Relaxed structures: P-3m1 ZrSe2(0001) on F-43m BN(110)

4 cells of ZrSe2(0001) on 5 of BN(110), with [11-20] along [001]; the film is strained by −2.9% and −4.9% in the plane and +3.8% along its normal. The learned potential PET-MAD placed the film on the substrate, for up to three pairs of terminations. DFT then relaxed up to 6 Å on each side of the interface, with the rest of the substrate held and the rest of the film rigid, and the same atoms of each slab alone.

The strained slab of P-3m1 ZrSe2(0001) alone (32 Se and 16 Zr atoms), relaxed in r2SCAN+rVV10:
48
Lattice="0 3.6106 0 -12.7653 0 0 0 0 35.84" pbc="T T F"
Se -10.228 0.375 6.815
Se -3.843 0.375 6.816
Se -7.032 2.18 6.818
Se -0.652 2.18 6.814
Zr -12.344 0.366 8.445
Zr -5.959 0.366 8.449
Zr -9.152 2.172 8.445
Zr -2.769 2.172 8.447
Se -8.072 0.377 10.073
Se -1.689 0.377 10.074
Se -11.264 2.182 10.072
Se -4.88 2.182 10.076
Se -10.173 0.355 13.082
Se -3.79 0.355 13.082
Se -6.982 2.16 13.082
Se -0.599 2.16 13.082
Zr -12.288 0.356 14.719
Zr -5.905 0.356 14.719
Zr -9.097 2.161 14.719
Zr -2.714 2.161 14.719
Se -8.026 0.357 16.355
Se -1.643 0.357 16.355
Se -11.217 2.162 16.355
Se -4.834 2.162 16.355
Se -10.173 0.355 19.507
Se -3.79 0.355 19.507
Se -6.982 2.16 19.507
Se -0.599 2.16 19.507
Zr -12.288 0.356 21.144
Zr -5.905 0.356 21.144
Zr -9.097 2.161 21.144
Zr -2.714 2.161 21.144
Se -8.026 0.357 22.781
Se -1.643 0.357 22.781
Se -11.217 2.162 22.781
Se -4.834 2.162 22.781
Se -10.132 0.361 25.769
Se -3.749 0.361 25.769
Se -6.941 2.166 25.769
Se -0.558 2.166 25.769
Zr -12.249 0.352 27.395
Zr -5.867 0.352 27.395
Zr -9.058 2.157 27.395
Zr -2.675 2.157 27.395
Se -7.981 0.361 29.026
Se -1.599 0.361 29.026
Se -11.173 2.166 29.026
Se -4.79 2.166 29.026
